Relaxed structures from a DFT study of interstitial H at the basal ⟨a⟩ edge dislocation in Ru (P63/mmc)

They can include metastable forms and reference structures, such as a clean host or a free molecule. Learned potentials proposed many of the starting structures, and made any amorphous part.

The defect in the dipole's cell (HRu744), relaxed in PBEsol with the first 494 atoms held:
745
Lattice="41.8698 0 0 0.0729 25.5336 2.3305 0 0 9.3219" pbc="T T T"
Ru 9.901 5.577 0.554
Ru 4.471 1.298 0.74
Ru 15.733 1.311 0.733
Ru 7.262 1.406 0.698
Ru 10.095 1.443 0.69
Ru 12.938 1.419 0.696
Ru 4.173 5.471 0.749
Ru 16.022 5.474 0.738
Ru 7.103 5.578 0.681
Ru 13.245 5.621 0.669
Ru 40.768 1.008 0.784
Ru 1.676 1.15 0.764
Ru 18.534 1.159 0.763
Ru 35.134 4.976 0.785
Ru 24.264 5.072 0.781
Ru 37.849 5.077 0.781
Ru 21.541 5.201 0.775
Ru 40.57 5.202 0.775
Ru 1.43 5.335 0.768
Ru 18.815 5.339 0.767
Ru 8.628 3.496 1.405
Ru 11.547 3.532 1.365
Ru 0.19 3.17 1.537
Ru 20.036 3.173 1.536
Ru 2.963 3.311 1.514
Ru 17.249 3.324 1.504
Ru 5.788 3.47 1.456
Ru 14.428 3.473 1.461
Ru 31.063 7.032 1.546
Ru 25.691 7.139 1.548
Ru 28.376 7.061 1.546
Ru 33.751 7.065 1.547
Ru 36.436 7.144 1.549
Ru 36.339 11.405 1.531
Ru 23.187 11.537 1.545
Ru 38.963 11.541 1.546
Ru 39.3 3.033 1.553
Ru 23.013 7.254 1.551
Ru 39.115 7.257 1.551
Ru 20.35 7.39 1.56
Ru 41.782 7.389 1.557
Ru 2.553 7.53 1.575
Ru 17.712 7.539 1.58
Ru 5.15 7.698 1.622
Ru 15.136 7.723 1.636
Ru 20.576 11.691 1.563
Ru 41.578 11.687 1.561
Ru 2.316 11.837 1.58
Ru 17.971 11.848 1.583
Ru 4.92 11.984 1.602
Ru 15.368 11.998 1.605
Ru 7.533 12.089 1.621
Ru 10.146 12.115 1.636
Ru 12.755 12.094 1.623
Ru 41.43 16 1.55
Ru 2.19 16.139 1.56
Ru 18.112 16.15 1.561
Ru 4.835 16.262 1.568
Ru 7.493 16.35 1.574
Ru 15.468 16.273 1.569
Ru 10.153 16.38 1.577
Ru 12.812 16.356 1.575
Ru 7.663 7.888 1.708
Ru 12.62 7.874 1.74
Ru 10.159 7.818 1.769
Ru 11.422 5.6 2.842
Ru 8.68 5.588 2.918
Ru 8.665 1.425 3.028
Ru 11.523 1.447 3.008
Ru 14.332 1.374 3.049
Ru 5.598 5.536 3.048
Ru 39.378 0.937 3.123
Ru 0.287 1.079 3.105
Ru 19.927 1.083 3.104
Ru 3.072 1.224 3.084
Ru 17.135 1.235 3.081
Ru 5.876 1.366 3.051
Ru 33.775 4.941 3.117
Ru 36.492 5.023 3.114
Ru 22.904 5.135 3.109
Ru 39.209 5.138 3.109
Ru 0.062 5.268 3.103
Ru 20.179 5.269 3.102
Ru 2.804 5.402 3.094
Ru 17.424 5.408 3.087
Ru 14.637 5.551 3.055
Ru 28.409 9.181 3.082
Ru 31.069 9.156 3.08
Ru 33.728 9.185 3.083
Ru 25.753 9.265 3.088
Ru 36.386 9.271 3.089
Ru 23.11 9.389 3.096
Ru 39.031 9.393 3.096
Ru 20.483 9.535 3.108
Ru 41.662 9.532 3.106
Ru 2.405 9.682 3.123
Ru 17.877 9.694 3.126
Ru 38.906 13.695 3.076
Ru 20.646 13.848 3.094
Ru 41.514 13.845 3.095
Ru 2.259 13.991 3.11
Ru 18.035 14.002 3.112
Ru 4.883 14.128 3.126
Ru 15.413 14.139 3.127
Ru 7.516 14.218 3.138
Ru 12.781 14.225 3.141
Ru 10.149 14.255 3.145
Ru 41.309 18.143 3.099
Ru 2.106 18.274 3.105
Ru 18.208 18.285 3.106
Ru 4.784 18.389 3.108
Ru 15.529 18.399 3.109
Ru 7.47 18.469 3.11
Ru 10.157 18.503 3.111
Ru 12.845 18.476 3.11
Ru 41.029 22.362 3.119
Ru 1.918 22.499 3.104
Ru 18.419 22.509 3.104
Ru 4.67 22.621 3.091
Ru 15.664 22.633 3.09
Ru 7.418 22.709 3.08
Ru 10.166 22.745 3.076
Ru 12.916 22.717 3.08
Ru 4.992 9.849 3.151
Ru 15.295 9.866 3.158
Ru 7.577 9.971 3.202
Ru 10.145 9.992 3.228
Ru 12.716 9.982 3.209
Ru 10.095 3.496 3.707
Ru 12.965 3.523 3.729
Ru 4.374 3.387 3.818
Ru 15.847 3.402 3.819
Ru 7.219 3.535 3.766
Ru 6.004 24.78 3.836
Ru 14.339 24.794 3.835
Ru 8.776 24.852 3.818
Ru 11.563 24.857 3.816
Ru 37.924 2.969 3.89
Ru 21.42 3.101 3.875
Ru 40.679 3.101 3.876
Ru 1.574 3.241 3.858
Ru 18.645 3.248 3.851
Ru 29.719 7.038 3.877
Ru 32.407 7.041 3.877
Ru 27.032 7.095 3.877
Ru 35.094 7.098 3.878
Ru 24.351 7.192 3.88
Ru 37.776 7.198 3.88
Ru 21.679 7.32 3.885
Ru 40.451 7.322 3.884
Ru 1.236 7.458 3.894
Ru 19.028 7.463 3.896
Ru 3.858 7.61 3.922
Ru 16.419 7.627 3.931
Ru 35.023 11.35 3.854
Ru 37.652 11.47 3.869
Ru 21.881 11.614 3.884
Ru 40.271 11.614 3.884
Ru 1.012 11.762 3.901
Ru 19.273 11.769 3.903
Ru 3.618 11.914 3.922
Ru 16.671 11.926 3.925
Ru 6.225 12.043 3.942
Ru 14.065 12.057 3.946
Ru 40.121 15.926 3.873
Ru 0.873 16.07 3.886
Ru 19.427 16.079 3.886
Ru 3.511 16.205 3.895
Ru 16.792 16.215 3.895
Ru 6.163 16.311 3.901
Ru 14.141 16.321 3.902
Ru 8.823 16.374 3.906
Ru 11.482 16.376 3.906
Ru 0.649 20.329 3.881
Ru 3.369 20.455 3.876
Ru 16.955 20.466 3.876
Ru 6.086 20.557 3.871
Ru 8.803 20.618 3.868
Ru 11.521 20.618 3.868
Ru 14.239 20.567 3.871
Ru 39.541 24.381 3.892
Ru 0.451 24.524 3.873
Ru 3.228 24.663 3.855
Ru 17.116 24.674 3.852
Ru 6.408 7.809 3.983
Ru 13.884 7.835 4.021
Ru 8.841 12.116 3.961
Ru 11.449 12.112 3.962
Ru 8.9 7.882 4.086
Ru 11.399 7.853 4.086
Ru 10.269 5.571 5.209
Ru 13.051 5.58 5.301
Ru 40.768 1.008 5.445
Ru 1.677 1.151 5.426
Ru 18.533 1.158 5.423
Ru 4.471 1.296 5.399
Ru 15.732 1.314 5.398
Ru 7.263 1.408 5.362
Ru 10.099 1.441 5.35
Ru 12.938 1.415 5.354
Ru 35.133 4.976 5.447
Ru 24.264 5.072 5.442
Ru 37.85 5.078 5.442
Ru 21.542 5.2 5.436
Ru 40.57 5.203 5.437
Ru 1.424 5.335 5.429
Ru 18.805 5.34 5.428
Ru 4.2 5.466 5.408
Ru 16.055 5.485 5.403
Ru 6.974 5.611 5.356
Ru 27.08 9.217 5.416
Ru 29.738 9.161 5.411
Ru 32.398 9.161 5.412
Ru 35.058 9.222 5.416
Ru 24.429 9.324 5.422
Ru 37.711 9.328 5.423
Ru 21.794 9.461 5.431
Ru 40.349 9.462 5.431
Ru 1.101 9.605 5.444
Ru 19.177 9.613 5.447
Ru 37.604 13.618 5.395
Ru 40.21 13.77 5.416
Ru 0.951 13.918 5.433
Ru 19.341 13.926 5.434
Ru 3.57 14.062 5.449
Ru 39.986 18.074 5.423
Ru 0.77 18.21 5.434
Ru 3.444 18.335 5.437
Ru 16.87 18.346 5.438
Ru 6.126 18.435 5.439
Ru 14.188 18.442 5.44
Ru 8.813 18.493 5.441
Ru 11.502 18.498 5.441
Ru 0.54 22.431 5.442
Ru 3.295 22.563 5.428
Ru 17.041 22.574 5.428
Ru 6.044 22.671 5.416
Ru 8.793 22.734 5.408
Ru 11.54 22.739 5.406
Ru 14.29 22.681 5.415
Ru 3.703 9.761 5.466
Ru 16.585 9.782 5.469
Ru 6.28 9.925 5.505
Ru 14.003 9.938 5.516
Ru 16.725 14.076 5.45
Ru 6.198 14.183 5.463
Ru 8.833 14.246 5.474
Ru 14.098 14.19 5.466
Ru 11.465 14.251 5.474
Ru 8.864 9.995 5.552
Ru 11.425 9.997 5.553
Ru 8.654 3.524 6.037
Ru 5.778 3.46 6.131
Ru 11.563 3.492 6.06
Ru 14.411 3.491 6.104
Ru 10.173 24.868 6.145
Ru 39.301 3.033 6.214
Ru 0.189 3.17 6.199
Ru 20.034 3.174 6.195
Ru 2.968 3.313 6.171
Ru 17.253 3.323 6.17
Ru 31.063 7.032 6.207
Ru 25.691 7.139 6.209
Ru 28.375 7.061 6.207
Ru 33.75 7.065 6.208
Ru 36.436 7.144 6.209
Ru 23.013 7.254 6.212
Ru 39.115 7.258 6.212
Ru 20.35 7.39 6.219
Ru 41.782 7.389 6.219
Ru 2.556 7.528 6.234
Ru 17.717 7.541 6.242
Ru 36.338 11.404 6.192
Ru 23.187 11.538 6.206
Ru 38.963 11.541 6.207
Ru 20.576 11.691 6.224
Ru 41.578 11.687 6.222
Ru 2.316 11.837 6.241
Ru 17.971 11.849 6.244
Ru 41.43 15.999 6.211
Ru 2.19 16.139 6.221
Ru 18.112 16.15 6.222
Ru 4.835 16.262 6.229
Ru 7.493 16.349 6.235
Ru 15.468 16.273 6.23
Ru 10.152 16.38 6.238
Ru 12.812 16.356 6.235
Ru 41.158 20.264 6.215
Ru 2.01 20.394 6.209
Ru 18.316 20.404 6.209
Ru 4.727 20.509 6.204
Ru 15.597 20.52 6.204
Ru 7.445 20.594 6.2
Ru 10.162 20.626 6.198
Ru 12.879 20.6 6.2
Ru 40.931 24.453 6.213
Ru 1.84 24.595 6.194
Ru 18.507 24.604 6.193
Ru 4.617 24.726 6.174
Ru 15.727 24.736 6.174
Ru 7.388 24.823 6.159
Ru 12.949 24.831 6.153
Ru 5.148 7.696 6.282
Ru 15.139 7.734 6.302
Ru 4.92 11.984 6.263
Ru 15.369 11.998 6.266
Ru 7.533 12.088 6.28
Ru 10.145 12.115 6.297
Ru 12.755 12.094 6.286
Ru 10.139 7.82 6.431
Ru 7.669 7.877 6.381
Ru 12.633 7.89 6.387
Ru 8.727 5.606 7.514
Ru 11.46 5.591 7.553
Ru 3.073 1.223 7.745
Ru 17.135 1.237 7.741
Ru 5.872 1.363 7.715
Ru 8.673 1.441 7.674
Ru 11.529 1.432 7.689
Ru 14.325 1.382 7.705
Ru 5.578 5.539 7.727
Ru 14.614 5.551 7.693
Ru 28.409 9.181 7.743
Ru 31.068 9.156 7.74
Ru 33.728 9.184 7.744
Ru 25.753 9.266 7.749
Ru 38.906 13.695 7.737
Ru 7.418 22.709 7.742
Ru 10.167 22.744 7.737
Ru 12.915 22.716 7.74
Ru 39.378 0.937 7.785
Ru 0.286 1.079 7.766
Ru 19.926 1.083 7.765
Ru 33.775 4.941 7.779
Ru 36.492 5.023 7.775
Ru 22.904 5.135 7.77
Ru 39.209 5.138 7.77
Ru 0.06 5.268 7.764
Ru 20.178 5.269 7.763
Ru 2.807 5.401 7.752
Ru 17.427 5.41 7.752
Ru 36.386 9.271 7.75
Ru 23.109 9.389 7.757
Ru 39.031 9.393 7.757
Ru 20.483 9.535 7.768
Ru 41.662 9.532 7.768
Ru 2.405 9.682 7.783
Ru 17.878 9.694 7.788
Ru 4.992 9.846 7.812
Ru 15.296 9.871 7.82
Ru 20.646 13.849 7.755
Ru 41.515 13.844 7.756
Ru 2.259 13.991 7.771
Ru 18.035 14.002 7.772
Ru 4.883 14.127 7.786
Ru 15.413 14.14 7.789
Ru 7.516 14.219 7.8
Ru 12.781 14.225 7.801
Ru 10.149 14.255 7.806
Ru 41.309 18.143 7.761
Ru 2.105 18.275 7.767
Ru 18.207 18.285 7.767
Ru 4.785 18.389 7.769
Ru 15.53 18.399 7.77
Ru 7.469 18.47 7.771
Ru 10.158 18.503 7.772
Ru 12.845 18.476 7.771
Ru 41.028 22.362 7.781
Ru 1.919 22.499 7.765
Ru 18.419 22.508 7.765
Ru 4.671 22.622 7.751
Ru 15.664 22.633 7.752
Ru 7.572 9.978 7.861
Ru 10.147 9.992 7.889
Ru 12.711 9.979 7.872
Ru 7.233 3.523 8.403
Ru 10.09 3.501 8.373
Ru 12.978 3.547 8.415
Ru 21.419 3.101 8.536
Ru 40.678 3.101 8.538
Ru 1.576 3.241 8.517
Ru 18.647 3.249 8.515
Ru 4.365 3.387 8.488
Ru 15.836 3.402 8.469
Ru 29.719 7.039 8.538
Ru 32.407 7.04 8.538
Ru 27.032 7.094 8.539
Ru 35.094 7.1 8.539
Ru 24.351 7.193 8.541
Ru 37.776 7.197 8.541
Ru 21.679 7.32 8.545
Ru 40.451 7.322 8.545
Ru 35.023 11.352 8.515
Ru 37.652 11.469 8.53
Ru 21.881 11.613 8.545
Ru 40.271 11.614 8.545
Ru 40.12 15.926 8.534
Ru 0.873 16.071 8.547
Ru 19.428 16.078 8.547
Ru 0.649 20.33 8.542
Ru 3.37 20.455 8.537
Ru 16.956 20.466 8.537
Ru 6.086 20.557 8.532
Ru 8.803 20.615 8.529
Ru 11.521 20.622 8.529
Ru 14.238 20.566 8.532
Ru 0.45 24.524 8.534
Ru 3.229 24.663 8.515
Ru 17.116 24.675 8.513
Ru 6.003 24.781 8.498
Ru 8.778 24.85 8.479
Ru 14.338 24.793 8.495
Ru 11.565 24.858 8.479
Ru 37.923 2.969 8.551
Ru 1.237 7.458 8.554
Ru 19.03 7.463 8.559
Ru 3.858 7.607 8.583
Ru 16.42 7.631 8.595
Ru 1.012 11.762 8.562
Ru 19.273 11.769 8.564
Ru 3.618 11.912 8.583
Ru 16.671 11.928 8.587
Ru 6.224 12.047 8.604
Ru 8.841 12.112 8.62
Ru 11.449 12.118 8.625
Ru 14.064 12.053 8.607
Ru 3.511 16.204 8.556
Ru 16.792 16.216 8.557
Ru 6.163 16.312 8.562
Ru 14.141 16.32 8.564
Ru 8.823 16.373 8.567
Ru 11.483 16.377 8.567
Ru 39.541 24.382 8.554
Ru 6.411 7.811 8.66
Ru 13.888 7.837 8.66
Ru 8.905 7.877 8.739
Ru 11.405 7.865 8.753
Ru 27.08 9.218 10.076
Ru 29.738 9.159 10.072
Ru 32.398 9.162 10.073
Ru 35.058 9.221 10.077
Ru 24.429 9.323 10.083
Ru 37.71 9.328 10.084
Ru 21.794 9.461 10.093
Ru 40.349 9.461 10.092
Ru 1.102 9.605 10.105
Ru 19.177 9.613 10.107
Ru 3.701 9.763 10.126
Ru 16.581 9.779 10.133
Ru 37.604 13.62 10.057
Ru 40.21 13.77 10.077
Ru 0.951 13.918 10.094
Ru 19.341 13.926 10.095
Ru 3.57 14.063 10.11
Ru 16.725 14.075 10.112
Ru 6.198 14.181 10.124
Ru 8.833 14.248 10.134
Ru 11.465 14.249 10.136
Ru 14.098 14.192 10.126
Ru 39.985 18.074 10.086
Ru 0.77 18.21 10.094
Ru 3.444 18.335 10.098
Ru 16.87 18.346 10.099
Ru 6.126 18.434 10.101
Ru 14.188 18.444 10.101
Ru 8.813 18.495 10.102
Ru 11.502 18.497 10.102
Ru 0.54 22.431 10.102
Ru 3.295 22.563 10.089
Ru 17.041 22.575 10.089
Ru 6.044 22.671 10.077
Ru 8.793 22.735 10.068
Ru 11.541 22.739 10.069
Ru 14.289 22.68 10.076
Ru 6.283 9.923 10.167
Ru 14.004 9.938 10.177
Ru 8.863 10.001 10.21
Ru 11.424 9.991 10.218
Ru 4.617 24.724 10.837
Ru 15.725 24.739 10.833
Ru 7.392 24.823 10.816
Ru 12.953 24.833 10.817
Ru 10.167 24.869 10.807
Ru 41.159 20.264 10.876
Ru 2.01 20.394 10.87
Ru 18.316 20.404 10.87
Ru 4.728 20.509 10.865
Ru 15.597 20.52 10.865
Ru 7.445 20.593 10.861
Ru 10.162 20.626 10.859
Ru 12.88 20.6 10.861
Ru 40.932 24.453 10.874
Ru 1.84 24.595 10.855
Ru 18.506 24.604 10.854
Ru 26.88 0.743 0.82
Ru 29.656 0.677 0.838
Ru 32.444 0.684 0.837
Ru 35.217 0.756 0.819
Ru 24.102 0.865 0.803
Ru 37.99 0.87 0.802
Ru 21.318 1.01 0.784
Ru 29.698 4.918 0.788
Ru 32.416 4.917 0.788
Ru 26.982 4.971 0.785
Ru 31.077 15.538 1.432
Ru 28.44 11.311 1.517
Ru 31.072 11.279 1.512
Ru 33.707 11.316 1.519
Ru 25.808 11.399 1.53
Ru 28.504 15.552 1.45
Ru 33.645 15.562 1.459
Ru 25.926 15.673 1.503
Ru 36.23 15.684 1.508
Ru 23.344 15.845 1.533
Ru 38.817 15.85 1.534
Ru 28.304 2.819 1.576
Ru 31.052 2.791 1.58
Ru 33.801 2.826 1.576
Ru 25.555 2.905 1.565
Ru 36.549 2.912 1.566
Ru 22.8 3.031 1.552
Ru 20.738 16.004 1.55
Ru 28.607 17.656 2.918
Ru 31.059 17.709 2.894
Ru 28.465 13.44 3.036
Ru 31.076 13.417 3.023
Ru 33.689 13.443 3.038
Ru 33.557 17.646 2.952
Ru 26.087 17.824 3.026
Ru 36.07 17.835 3.038
Ru 25.493 0.799 3.145
Ru 36.603 0.809 3.142
Ru 22.711 0.936 3.124
Ru 28.34 4.938 3.117
Ru 31.057 4.91 3.119
Ru 25.622 5.018 3.114
Ru 25.852 13.54 3.053
Ru 36.301 13.549 3.055
Ru 23.251 13.691 3.075
Ru 23.508 18 3.079
Ru 38.667 18.001 3.083
Ru 20.87 18.149 3.098
Ru 38.256 22.221 3.143
Ru 21.18 22.367 3.12
Ru 28.266 0.703 3.16
Ru 31.052 0.666 3.17
Ru 33.827 0.713 3.162
Ru 32.608 22.042 3.245
Ru 26.772 22.068 3.185
Ru 35.438 22.067 3.198
Ru 23.964 22.218 3.15
Ru 29.674 22.018 3.264
Ru 29.756 11.285 3.843
Ru 32.388 11.285 3.845
Ru 29.797 15.536 3.762
Ru 32.359 15.53 3.773
Ru 27.216 15.599 3.804
Ru 34.938 15.611 3.815
Ru 24.641 15.762 3.849
Ru 29.678 2.797 3.908
Ru 32.425 2.801 3.909
Ru 26.93 2.857 3.901
Ru 35.175 2.864 3.902
Ru 24.179 2.964 3.889
Ru 27.123 11.344 3.853
Ru 24.496 11.464 3.868
Ru 37.52 15.769 3.854
Ru 22.044 15.926 3.872
Ru 25.178 20.064 3.915
Ru 37.049 20.062 3.909
Ru 22.4 20.2 3.89
Ru 39.791 20.196 3.889
Ru 19.676 20.338 3.882
Ru 25.482 24.23 3.921
Ru 36.749 24.236 3.917
Ru 22.682 24.381 3.893
Ru 19.898 24.53 3.872
Ru 27.92 19.889 3.962
Ru 34.136 19.957 3.972
Ru 28.274 24.117 3.957
Ru 31.132 24.092 3.964
Ru 33.961 24.133 3.957
Ru 31.367 19.944 4.096
H 29.582 20.673 4.723
Ru 29.817 17.637 5.236
Ru 32.314 17.65 5.247
Ru 27.332 17.697 5.333
Ru 34.809 17.723 5.323
Ru 21.319 1.01 5.445
Ru 29.698 4.914 5.449
Ru 32.416 4.92 5.449
Ru 26.981 4.971 5.446
Ru 29.772 13.412 5.356
Ru 32.381 13.419 5.36
Ru 27.157 13.482 5.374
Ru 34.998 13.485 5.375
Ru 24.55 13.61 5.393
Ru 21.949 13.77 5.415
Ru 24.8 17.909 5.387
Ru 37.362 17.925 5.397
Ru 22.19 18.076 5.422
Ru 19.541 18.218 5.434
Ru 19.799 22.439 5.443
Ru 26.88 0.744 5.481
Ru 29.654 0.675 5.497
Ru 32.442 0.685 5.498
Ru 35.216 0.754 5.48
Ru 24.102 0.864 5.464
Ru 37.991 0.87 5.463
Ru 25.38 22.137 5.506
Ru 36.856 22.146 5.492
Ru 22.567 22.291 5.462
Ru 39.644 22.291 5.462
Ru 28.215 21.993 5.565
Ru 31.16 22.039 5.611
Ru 33.991 22.013 5.573
Ru 31.076 15.536 6.095
Ru 28.509 15.552 6.113
Ru 33.651 15.552 6.122
Ru 28.304 2.82 6.237
Ru 31.051 2.791 6.24
Ru 33.801 2.826 6.236
Ru 25.555 2.905 6.226
Ru 36.549 2.912 6.227
Ru 22.8 3.031 6.213
Ru 28.439 11.311 6.179
Ru 31.072 11.279 6.174
Ru 33.706 11.314 6.179
Ru 25.808 11.398 6.191
Ru 25.924 15.666 6.162
Ru 36.23 15.686 6.168
Ru 23.343 15.845 6.193
Ru 38.817 15.85 6.196
Ru 20.737 16.004 6.212
Ru 23.787 20.13 6.226
Ru 38.416 20.131 6.227
Ru 21.038 20.27 6.216
Ru 24.082 24.302 6.235
Ru 38.147 24.31 6.234
Ru 21.291 24.456 6.213
Ru 26.58 19.98 6.285
Ru 35.638 19.997 6.253
Ru 29.692 24.1 6.287
Ru 32.548 24.095 6.303
Ru 26.894 24.154 6.271
Ru 35.349 24.172 6.264
Ru 29.779 19.911 6.461
Ru 32.548 19.925 6.458
Ru 28.591 17.644 7.596
Ru 31.079 17.708 7.551
Ru 33.552 17.653 7.603
Ru 28.466 13.441 7.696
Ru 31.077 13.416 7.685
Ru 33.689 13.444 7.7
Ru 25.852 13.539 7.714
Ru 36.302 13.548 7.716
Ru 23.25 13.69 7.736
Ru 26.082 17.803 7.681
Ru 36.072 17.837 7.699
Ru 23.503 17.998 7.739
Ru 38.665 18.003 7.745
Ru 28.27 0.705 7.822
Ru 31.047 0.668 7.831
Ru 33.832 0.713 7.818
Ru 25.492 0.802 7.802
Ru 36.602 0.808 7.803
Ru 22.711 0.936 7.785
Ru 28.34 4.937 7.778
Ru 31.057 4.91 7.78
Ru 25.622 5.018 7.774
Ru 20.87 18.149 7.76
Ru 35.444 22.076 7.847
Ru 23.962 22.217 7.807
Ru 38.254 22.219 7.808
Ru 21.183 22.365 7.783
Ru 26.802 22.044 7.869
Ru 29.659 22.04 7.919
Ru 32.573 22.01 7.938
Ru 29.797 15.535 8.429
Ru 32.36 15.533 8.432
Ru 27.123 11.347 8.514
Ru 29.756 11.284 8.505
Ru 32.388 11.287 8.505
Ru 24.496 11.463 8.529
Ru 27.217 15.596 8.468
Ru 34.942 15.607 8.477
Ru 24.636 15.757 8.512
Ru 37.519 15.771 8.514
Ru 22.045 15.926 8.534
Ru 19.676 20.338 8.543
Ru 19.899 24.53 8.533
Ru 29.678 2.797 8.571
Ru 32.426 2.801 8.57
Ru 26.929 2.857 8.562
Ru 35.175 2.864 8.562
Ru 24.178 2.965 8.55
Ru 34.25 19.923 8.625
Ru 25.159 20.053 8.573
Ru 37.022 20.067 8.571
Ru 22.412 20.2 8.55
Ru 39.796 20.196 8.551
Ru 28.28 24.118 8.624
Ru 31.122 24.093 8.627
Ru 33.957 24.126 8.615
Ru 25.486 24.224 8.578
Ru 36.749 24.238 8.579
Ru 22.683 24.381 8.554
Ru 28.16 19.955 8.674
Ru 30.973 19.965 8.776
Ru 32.32 17.647 9.898
Ru 29.822 17.672 9.902
Ru 29.771 13.421 10.019
Ru 32.381 13.416 10.02
Ru 27.156 13.479 10.035
Ru 34.997 13.489 10.038
Ru 27.338 17.704 9.963
Ru 34.812 17.724 9.999
Ru 24.551 13.613 10.056
Ru 21.949 13.769 10.076
Ru 24.802 17.914 10.052
Ru 37.362 17.923 10.058
Ru 22.192 18.076 10.084
Ru 19.541 18.218 10.094
Ru 22.571 22.292 10.126
Ru 39.645 22.291 10.121
Ru 19.798 22.439 10.103
Ru 28.255 22.007 10.248
Ru 34.008 22.002 10.211
Ru 25.365 22.138 10.156
Ru 36.847 22.147 10.16
Ru 31.13 22.041 10.27
Ru 26.56 19.986 10.919
Ru 35.627 19.997 10.932
Ru 23.789 20.13 10.89
Ru 38.416 20.13 10.886
Ru 21.037 20.27 10.877
Ru 32.558 24.112 10.947
Ru 26.885 24.163 10.925
Ru 35.346 24.171 10.927
Ru 24.081 24.306 10.896
Ru 38.147 24.309 10.896
Ru 21.29 24.456 10.874
Ru 29.697 24.093 10.963
Ru 29.823 19.928 11.118
Ru 32.564 19.948 11.051
